Relaxed surfaces of Y2S3 (P-4m2)

Miller indices refer to the conventional cell with roughly a = 3.9 Å, c = 7.3 Å. A slab's termination, or an adsorbate's site, needn't be the most stable one. Unless it was free, the lattice is the bulk crystal's, which may come from another functional.

A (001) slab (6 S and 4 Y atoms), relaxed in r2SCAN:
10
Lattice="3.8211 0 0 0 3.8211 0 0 0 28.541" pbc="T T F"
S 0 1.911 7.563
Y 1.911 0 8.417
S 0 0 10.433
Y 0 1.911 12.46
S 1.911 0 13.213
S 0 1.911 15.327
Y 1.911 0 16.081
S 0 0 18.108
Y 0 1.911 20.124
S 1.911 0 20.977
